Relaxed structures from a DFT study of Sn on Ru's site at the top of the slip by 1/3[1-100] on (0001) in Ru (P63/mmc)

They can include metastable forms and reference structures, such as a clean host or a free molecule. Learned potentials proposed many of the starting structures, and made any amorphous part.

A guest at one site (Ru119Sn), relaxed in r2SCAN with the slip held:
120
Lattice="8.1128 -4.6839 0 0 9.3679 0 0 0.8743 21.4274" pbc="T T T"
Ru 5.41 -1.563 0.982
Ru 1.352 0.778 0.989
Ru 4.057 0.778 0.989
Ru 6.763 0.78 0.985
Ru 0 3.122 0.994
Ru 2.704 3.126 0.981
Ru 5.409 3.122 0.994
Ru 8.111 3.121 0.982
Ru 1.35 5.467 0.986
Ru 4.058 5.467 0.986
Ru 6.759 5.464 0.985
Ru 2.704 7.808 0.992
Ru 8.109 -3.12 3.115
Ru 4.056 -0.787 3.12
Ru 6.768 -0.786 3.137
Ru 2.704 1.564 3.135
Ru 5.412 1.564 3.115
Ru 8.111 1.563 3.128
Ru 1.343 3.907 3.114
Ru 4.066 3.907 3.114
Ru 6.753 3.898 3.137
Ru 5.41 6.247 3.128
Ru 2.704 6.251 3.13
Ru 1.352 8.581 3.12
Ru 5.41 -1.559 5.239
Ru 1.337 0.767 5.21
Ru 4.072 0.767 5.21
Ru 6.759 0.776 5.24
Ru 8.111 3.125 5.239
Ru 2.704 3.16 5.19
Ru 1.349 5.464 5.239
Ru 4.059 5.464 5.239
Ru 6.763 5.46 5.24
Ru 0.016 3.118 5.267
Ru 5.393 3.118 5.267
Ru 2.704 7.814 5.251
Ru 8.105 1.569 7.326
Ru 2.704 6.243 7.324
Ru 5.417 6.253 7.326
Ru 8.017 -3.131 7.36
Ru 4.085 -0.856 7.397
Ru 6.761 -0.788 7.358
Sn 2.704 1.575 7.441
Ru 5.504 1.553 7.36
Ru 6.761 3.896 7.358
Ru 1.303 3.981 7.395
Ru 4.106 3.981 7.395
Ru 1.323 8.512 7.397
Ru 6.77 -3.023 9.678
Ru 2.704 -0.698 9.698
Ru 5.413 -0.683 9.684
Ru 8.099 -0.693 9.68
Ru 1.297 1.658 9.732
Ru 4.111 1.658 9.732
Ru 6.751 1.661 9.678
Ru 2.704 3.976 9.662
Ru 5.422 3.991 9.68
Ru 8.108 4.001 9.684
Ru 1.366 6.346 9.65
Ru 4.043 6.346 9.65
Ru 5.403 -2.251 11.777
Ru 8.106 -2.242 11.783
Ru 1.351 0.086 11.795
Ru 4.058 0.086 11.795
Ru 6.762 0.095 11.787
Ru 2.704 2.438 11.778
Ru 5.416 2.442 11.783
Ru 1.355 4.78 11.77
Ru 4.054 4.78 11.77
Ru 6.759 4.779 11.787
Ru 0.006 7.117 11.777
Ru 2.704 7.118 11.765
Ru 6.758 -3.028 13.896
Ru 2.704 -0.691 13.903
Ru 5.409 -0.689 13.893
Ru 1.355 1.655 13.902
Ru 4.054 1.655 13.902
Ru 6.764 1.656 13.896
Ru 0.004 4.001 13.897
Ru 2.704 3.997 13.888
Ru 5.405 4.001 13.897
Ru 8.112 3.995 13.893
Ru 1.353 6.338 13.893
Ru 4.056 6.338 13.893
Ru 5.408 -2.249 16.039
Ru 8.111 -2.247 16.033
Ru 1.352 0.093 16.039
Ru 4.057 0.093 16.039
Ru 6.761 0.093 16.038
Ru 2.704 2.437 16.04
Ru 5.41 2.437 16.033
Ru 1.351 4.778 16.038
Ru 4.057 4.778 16.038
Ru 6.761 4.776 16.038
Ru 0.001 7.119 16.039
Ru 2.704 7.119 16.036
Ru 6.762 -3.029 18.166
Ru 2.704 -0.686 18.167
Ru 5.409 -0.687 18.165
Ru 1.353 1.655 18.163
Ru 4.056 1.655 18.163
Ru 6.76 1.655 18.166
Ru 0.001 3.996 18.167
Ru 2.704 3.998 18.156
Ru 5.407 3.996 18.167
Ru 1.351 6.339 18.166
Ru 4.058 6.339 18.166
Ru 0 8.681 18.165
Ru 5.409 -2.248 20.285
Ru 1.353 0.094 20.283
Ru 4.056 0.094 20.283
Ru 6.763 0.093 20.285
Ru 0.002 2.437 20.28
Ru 2.704 2.437 20.301
Ru 5.406 2.437 20.28
Ru 1.353 4.775 20.284
Ru 4.056 4.775 20.284
Ru 6.759 4.777 20.285
Ru -0.001 7.12 20.285
Ru 2.704 7.121 20.279

A guest at one site (Ru119Sn), relaxed in r2SCAN with the slip held:
120
Lattice="8.1128 -4.6839 0 0 9.3679 0 0 0.8743 21.4274" pbc="T T T"
Ru 5.405 -1.559 0.987
Ru 8.111 -1.55 0.974
Ru 1.352 0.779 1.001
Ru 4.065 0.776 0.974
Ru 6.758 0.78 0.981
Ru 2.707 3.134 0.974
Ru 5.413 3.125 0.987
Ru 8.102 3.116 0.973
Ru 1.352 5.461 0.99
Ru 4.059 5.464 0.981
Ru 6.752 5.46 0.974
Ru 2.715 7.8 0.973
Ru 8.094 -3.115 3.07
Ru 4.056 -0.778 3.132
Ru 6.755 -0.777 3.123
Ru 2.723 1.569 3.07
Ru 5.407 1.561 3.126
Ru 8.108 1.558 3.118
Ru 1.352 3.902 3.127
Ru 4.062 3.907 3.123
Ru 6.761 3.906 3.132
Ru 2.709 6.242 3.118
Ru 5.41 6.245 3.126
Ru 1.352 8.567 3.072
Ru 8.095 -1.514 5.25
Ru 8.086 3.083 5.249
Ru 2.722 3.17 5.25
Ru 1.352 5.467 5.231
Ru 2.731 7.767 5.249
Ru 5.411 -1.56 5.252
Sn 1.352 0.777 5.35
Ru 4.089 0.771 5.269
Ru 6.755 0.781 5.251
Ru 5.406 3.124 5.252
Ru 4.062 5.465 5.251
Ru 6.728 5.455 5.269
Ru 1.352 3.923 7.331
Ru 0.016 6.223 7.339
Ru 2.688 6.223 7.339
Ru 4.042 -0.793 7.361
Ru 6.748 -0.757 7.353
Ru 5.398 1.569 7.368
Ru 4.069 3.927 7.353
Ru 6.775 3.891 7.361
Ru 5.419 6.253 7.368
Ru 8.029 -3.06 7.493
Ru 2.788 1.624 7.493
Ru 1.352 8.447 7.519
Ru 1.352 6.382 9.65
Ru 6.74 -3.034 9.701
Ru 2.74 -0.672 9.705
Ru 5.396 -0.687 9.67
Ru 1.352 1.608 9.667
Ru 4.077 1.649 9.701
Ru 6.77 1.653 9.668
Ru 0.016 3.992 9.656
Ru 2.689 3.992 9.656
Ru 5.421 3.997 9.67
Ru 8.077 4.012 9.705
Ru 4.047 6.337 9.668
Ru 5.397 -2.246 11.785
Ru 1.352 0.093 11.788
Ru 4.066 0.098 11.795
Ru 6.768 0.088 11.763
Ru 0.004 2.437 11.779
Ru 2.7 2.437 11.779
Ru 5.42 2.438 11.785
Ru 8.11 2.432 11.778
Ru 1.352 4.778 11.759
Ru 4.049 4.772 11.763
Ru 6.751 4.782 11.795
Ru 2.707 7.116 11.778
Ru 6.762 -3.026 13.893
Ru 2.706 -0.688 13.898
Ru 5.413 -0.685 13.894
Ru 1.352 1.653 13.897
Ru 4.055 1.658 13.893
Ru 6.762 1.65 13.892
Ru 0.003 4.001 13.89
Ru 2.701 4.001 13.89
Ru 5.404 3.999 13.894
Ru 8.111 3.996 13.898
Ru 1.352 6.335 13.889
Ru 4.055 6.334 13.892
Ru 5.408 -2.248 16.033
Ru 1.352 0.093 16.031
Ru 4.057 0.094 16.034
Ru 6.762 0.093 16.032
Ru 0 2.436 16.03
Ru 2.705 2.436 16.03
Ru 5.41 2.435 16.033
Ru 8.112 2.436 16.033
Ru 1.352 4.778 16.032
Ru 4.055 4.777 16.032
Ru 6.76 4.778 16.034
Ru 2.705 7.12 16.033
Ru 6.765 -3.03 18.158
Ru 2.705 -0.686 18.158
Ru 5.407 -0.686 18.161
Ru 1.352 1.655 18.168
Ru 4.053 1.654 18.158
Ru 6.76 1.655 18.164
Ru 0.001 3.997 18.156
Ru 2.703 3.997 18.156
Ru 5.41 3.998 18.161
Ru 1.352 6.337 18.159
Ru 4.057 6.338 18.164
Ru 0 8.682 18.158
Ru 5.408 -2.249 20.278
Ru 1.352 0.093 20.286
Ru 4.055 0.095 20.287
Ru 6.761 0.093 20.276
Ru 0.001 2.436 20.285
Ru 2.703 2.436 20.285
Ru 5.409 2.435 20.278
Ru 1.352 4.776 20.287
Ru 4.056 4.777 20.276
Ru 6.762 4.779 20.287
Ru -0.001 7.119 20.277
Ru 2.705 7.119 20.277

A guest at one site (Ru119Sn), relaxed in r2SCAN with the slip held:
120
Lattice="8.1128 -4.6839 0 0 9.3679 0 0 0.8743 21.4274" pbc="T T T"
Ru 1.32 0.763 0.918
Ru 4.089 0.763 0.918
Ru 2.704 3.16 0.922
Ru 5.412 -1.562 0.982
Ru 6.761 0.779 0.98
Ru 0 3.122 0.99
Ru 5.409 3.122 0.99
Ru 8.109 3.122 0.982
Ru 1.352 5.468 0.981
Ru 4.056 5.468 0.981
Ru 6.76 5.463 0.98
Ru 2.704 7.804 0.987
Ru 8.056 -3.112 3.141
Ru 4.077 -0.833 3.139
Ru 6.759 -0.78 3.142
Sn 2.704 1.558 3.116
Ru 5.465 1.572 3.141
Ru 1.316 3.948 3.138
Ru 4.093 3.948 3.138
Ru 6.762 3.904 3.142
Ru 0 6.244 3.141
Ru 2.704 6.244 3.138
Ru 5.409 6.244 3.141
Ru 1.332 8.535 3.139
Ru 5.413 -1.564 5.27
Ru 1.334 0.765 5.335
Ru 4.075 0.765 5.335
Ru 6.764 0.776 5.273
Ru 0.003 3.125 5.267
Ru 2.704 3.146 5.325
Ru 5.406 3.125 5.267
Ru 8.108 3.12 5.27
Ru 1.355 5.473 5.268
Ru 4.054 5.473 5.268
Ru 6.758 5.46 5.273
Ru 2.704 7.808 5.261
Ru 8.093 -3.118 7.387
Ru 4.066 -0.798 7.394
Ru 6.758 -0.789 7.365
Ru 2.704 1.571 7.369
Ru 5.429 1.566 7.387
Ru 8.109 1.554 7.368
Ru 1.351 3.923 7.388
Ru 4.057 3.923 7.388
Ru 6.763 3.895 7.365
Ru 5.413 6.238 7.368
Ru 2.704 6.252 7.359
Ru 1.342 8.57 7.394
Ru 6.75 -3.025 9.681
Ru 2.704 -0.691 9.676
Ru 5.412 -0.677 9.677
Ru 8.11 -0.694 9.677
Ru 1.355 1.651 9.678
Ru 4.054 1.651 9.678
Ru 6.772 1.659 9.681
Ru 2.704 3.987 9.669
Ru 5.412 3.99 9.677
Ru 8.109 4.007 9.677
Ru 1.348 6.343 9.667
Ru 4.061 6.343 9.667
Ru 5.407 -2.247 11.775
Ru 1.353 0.093 11.778
Ru 4.055 0.093 11.778
Ru 6.764 0.095 11.778
Ru 0.001 2.434 11.775
Ru 2.704 2.436 11.775
Ru 5.407 2.434 11.775
Ru 1.352 4.778 11.771
Ru 4.056 4.778 11.771
Ru 6.758 4.779 11.778
Ru 0.002 7.121 11.775
Ru 2.704 7.118 11.773
Ru 6.76 -3.028 13.888
Ru 2.704 -0.688 13.889
Ru 5.409 -0.687 13.888
Ru 1.353 1.655 13.888
Ru 4.055 1.655 13.888
Ru 6.761 1.656 13.888
Ru 0.003 3.997 13.887
Ru 2.704 3.998 13.882
Ru 5.406 3.997 13.887
Ru 1.352 6.338 13.888
Ru 4.057 6.338 13.888
Ru 0 8.681 13.888
Ru 5.409 -2.248 16.029
Ru 1.352 0.094 16.026
Ru 4.056 0.094 16.026
Ru 6.763 0.092 16.029
Ru 0.002 2.437 16.025
Ru 2.704 2.435 16.04
Ru 5.407 2.437 16.025
Ru 1.352 4.777 16.024
Ru 4.056 4.777 16.024
Ru 6.759 4.776 16.029
Ru 0 7.12 16.029
Ru 2.704 7.121 16.026
Ru 6.76 -3.029 18.155
Ru 2.704 -0.686 18.159
Ru 5.41 -0.688 18.156
Ru 1.351 1.654 18.158
Ru 4.057 1.654 18.158
Ru 6.762 1.655 18.155
Ru 0.002 3.997 18.16
Ru 2.704 3.999 18.156
Ru 5.406 3.997 18.16
Ru 8.112 3.996 18.156
Ru 1.352 6.34 18.156
Ru 4.057 6.34 18.156
Ru 5.408 -2.248 20.275
Ru 8.102 -2.243 20.267
Ru 1.353 0.081 20.269
Ru 4.056 0.081 20.269
Ru 6.765 0.091 20.283
Ru 2.704 2.438 20.29
Ru 5.42 2.441 20.267
Ru 1.341 4.784 20.267
Ru 4.067 4.784 20.267
Ru 6.757 4.775 20.283
Ru 0 7.12 20.275
Ru 2.704 7.123 20.28

A guest at one site (Ru119Sn), relaxed in r2SCAN with the slip held:
120
Lattice="8.1128 -4.6839 0 0 9.3679 0 0 0.8743 21.4274" pbc="T T T"
Ru 5.411 -1.563 0.994
Ru 8.094 -1.504 0.994
Sn 1.352 0.781 0.999
Ru 4.117 0.769 0.994
Ru 6.762 0.781 0.994
Ru 5.407 3.121 0.994
Ru 8.075 3.077 0.994
Ru 2.723 3.18 0.994
Ru 1.352 5.468 0.995
Ru 4.056 5.465 0.994
Ru 6.7 5.453 0.994
Ru 2.742 7.761 0.994
Ru 4.053 -0.778 3.148
Ru 1.352 3.904 3.147
Ru 6.764 3.906 3.148
Ru 8.085 -3.107 3.21
Ru 6.757 -0.78 3.152
Ru 2.732 1.577 3.21
Ru 5.411 1.562 3.154
Ru 8.112 1.559 3.154
Ru 4.06 3.904 3.152
Ru 2.705 6.243 3.154
Ru 5.406 6.246 3.154
Ru 1.352 8.552 3.212
Ru 5.405 -1.558 5.263
Ru 8.112 -1.548 5.276
Ru 1.352 0.78 5.27
Ru 4.063 0.775 5.281
Ru 6.761 0.778 5.271
Ru 2.705 3.136 5.276
Ru 5.412 3.126 5.263
Ru 8.102 3.114 5.283
Ru 1.352 5.464 5.261
Ru 4.056 5.462 5.271
Ru 6.754 5.459 5.281
Ru 2.715 7.798 5.283
Ru 8.11 -3.113 7.375
Ru 4.05 -0.777 7.371
Ru 6.757 -0.782 7.372
Ru 2.707 1.571 7.375
Ru 5.411 1.559 7.371
Ru 1.352 3.902 7.36
Ru 4.06 3.902 7.372
Ru 6.767 3.907 7.371
Ru -0.001 6.238 7.374
Ru 2.705 6.238 7.374
Ru 5.406 6.243 7.371
Ru 1.352 8.583 7.376
Ru 6.758 -3.03 9.669
Ru 2.704 -0.686 9.674
Ru 5.41 -0.687 9.668
Ru 1.352 1.644 9.671
Ru 4.059 1.654 9.669
Ru 6.761 1.658 9.672
Ru 0 3.996 9.666
Ru 2.704 3.996 9.666
Ru 5.408 3.997 9.668
Ru 1.352 6.344 9.669
Ru 4.056 6.342 9.672
Ru 0 8.682 9.674
Ru 5.41 -2.248 11.769
Ru 1.352 0.094 11.771
Ru 4.057 0.094 11.77
Ru 6.763 0.093 11.767
Ru 0.001 2.436 11.765
Ru 2.703 2.436 11.765
Ru 5.408 2.436 11.769
Ru 1.352 4.778 11.766
Ru 4.054 4.777 11.767
Ru 6.761 4.777 11.77
Ru 0 7.119 11.771
Ru 2.704 7.119 11.771
Ru 6.763 -3.03 13.879
Ru 2.705 -0.686 13.881
Ru 5.407 -0.686 13.881
Ru 1.352 1.656 13.897
Ru 4.054 1.654 13.879
Ru 6.76 1.655 13.883
Ru 0.002 3.996 13.878
Ru 2.702 3.996 13.878
Ru 5.41 3.998 13.881
Ru 1.352 6.337 13.881
Ru 4.057 6.339 13.883
Ru -0.001 8.682 13.881
Ru 5.407 -2.249 16.022
Ru 8.112 -2.247 16.025
Ru 1.352 0.091 16.024
Ru 4.055 0.095 16.03
Ru 6.76 0.095 16.021
Ru 2.705 2.437 16.025
Ru 5.41 2.435 16.022
Ru 8.112 2.434 16.023
Ru 1.352 4.779 16.028
Ru 4.058 4.779 16.021
Ru 6.762 4.779 16.03
Ru 2.705 7.118 16.023
Ru 6.751 -3.036 18.142
Ru 2.716 -0.694 18.144
Ru 4.066 1.648 18.142
Ru 0 4.01 18.142
Ru 2.704 4.01 18.142
Ru 8.101 3.99 18.144
Ru 5.406 -0.685 18.16
Ru 1.352 1.655 18.163
Ru 6.761 1.655 18.155
Ru 5.411 3.999 18.16
Ru 1.352 6.337 18.16
Ru 4.057 6.339 18.155
Ru 8.084 -2.231 20.218
Ru 1.352 0.061 20.218
Ru 2.733 2.452 20.218
Ru 5.407 -2.246 20.275
Ru 4.055 0.095 20.287
Ru 6.757 0.094 20.275
Ru 5.41 2.438 20.275
Ru 1.352 4.777 20.283
Ru 4.06 4.778 20.275
Ru 6.762 4.779 20.287
Ru 0.001 7.116 20.274
Ru 2.703 7.116 20.274

A guest at one site (Ru119Sn), relaxed in r2SCAN with the slip held:
120
Lattice="8.1128 -4.6839 0 0 9.3679 0 0 0.8743 21.4274" pbc="T T T"
Ru 5.405 -1.558 1
Ru 8.111 -1.547 1.016
Ru 1.352 0.78 0.993
Ru 4.068 0.775 1.018
Ru 6.76 0.78 1.006
Ru 2.706 3.137 1.016
Ru 5.412 3.126 1
Ru 8.101 3.114 1.017
Ru 1.352 5.46 1
Ru 4.057 5.464 1.006
Ru 6.75 5.459 1.018
Ru 2.716 7.798 1.017
Ru 4.054 -0.781 3.145
Ru 0 1.563 3.146
Ru 2.704 1.563 3.146
Ru 1.352 3.903 3.143
Ru 6.764 3.903 3.145
Ru 1.352 8.586 3.148
Ru 6.759 -0.778 3.151
Ru 5.41 1.56 3.152
Ru 8.111 1.56 3.15
Ru 4.058 3.906 3.151
Ru 2.706 6.244 3.15
Ru 5.407 6.244 3.152
Ru 5.408 -1.56 5.263
Ru 8.112 -1.562 5.264
Ru 1.352 0.783 5.256
Ru 4.052 0.778 5.268
Ru 6.76 0.783 5.262
Ru 2.705 3.122 5.264
Ru 5.41 3.124 5.263
Ru 1.352 5.463 5.263
Ru 4.057 5.466 5.262
Ru 6.765 5.462 5.268
Ru 0.003 7.806 5.268
Ru 2.702 7.806 5.268
Ru 8.104 -3.118 7.368
Ru 4.056 -0.787 7.362
Ru 6.761 -0.777 7.361
Ru 2.713 1.566 7.368
Ru 5.401 1.56 7.363
Ru 1.352 3.901 7.357
Ru 4.056 3.907 7.361
Ru 6.761 3.897 7.362
Ru 0.005 6.241 7.364
Ru 2.699 6.241 7.364
Ru 5.416 6.244 7.363
Ru 1.352 8.596 7.371
Ru 6.76 -3.031 9.658
Ru 2.705 -0.685 9.658
Ru 5.406 -0.682 9.66
Ru 1.352 1.646 9.671
Ru 4.057 1.653 9.658
Ru 6.76 1.656 9.662
Ru 0.002 3.994 9.653
Ru 2.702 3.994 9.653
Ru 5.412 4.002 9.66
Ru 1.352 6.341 9.66
Ru 4.057 6.34 9.662
Ru -0.001 8.683 9.658
Ru 5.407 -2.247 11.759
Ru 1.352 0.09 11.766
Ru 4.057 0.095 11.764
Ru 6.761 0.093 11.757
Ru 0.001 2.436 11.762
Ru 2.704 2.436 11.762
Ru 5.41 2.437 11.759
Ru 1.352 4.78 11.76
Ru 4.056 4.777 11.757
Ru 6.76 4.779 11.764
Ru 0 7.119 11.76
Ru 2.704 7.119 11.76
Ru 6.75 -3.034 13.865
Ru 2.717 -0.693 13.868
Ru 5.406 -0.684 13.881
Ru 4.068 1.65 13.865
Ru 1.352 1.653 13.89
Ru 6.76 1.653 13.874
Ru 0.001 4.011 13.864
Ru 2.703 4.011 13.864
Ru 5.411 4 13.881
Ru 8.1 3.991 13.868
Ru 1.352 6.334 13.883
Ru 4.057 6.337 13.874
Ru 5.407 -2.247 16.02
Ru 8.08 -2.23 15.954
Ru 1.352 0.056 15.956
Ru 4.056 0.094 16.029
Ru 6.758 0.094 16.023
Ru 5.41 2.437 16.02
Ru 2.737 2.454 15.954
Ru 1.352 4.78 16.028
Ru 4.059 4.778 16.023
Ru 6.761 4.778 16.029
Ru 0 7.117 16.021
Ru 2.704 7.117 16.021
Ru 6.707 -3.039 18.165
Ru 2.739 -0.729 18.167
Ru 5.411 -0.689 18.167
Ru 8.096 -0.636 18.164
Ru 4.111 1.645 18.165
Sn 1.352 1.656 18.155
Ru 6.762 1.656 18.166
Ru 2.722 4.048 18.164
Ru 5.407 3.995 18.167
Ru 8.078 3.955 18.167
Ru 1.352 6.343 18.167
Ru 4.055 6.34 18.166
Ru 5.406 -2.247 20.302
Ru 4.056 0.095 20.294
Ru 6.758 0.096 20.301
Ru 5.411 2.437 20.302
Ru 1.352 4.778 20.293
Ru 4.059 4.78 20.301
Ru 6.762 4.779 20.294
Ru 0 7.115 20.303
Ru 2.704 7.115 20.303
Ru 8.085 -2.233 20.364
Ru 1.352 0.063 20.363
Ru 2.732 2.451 20.364
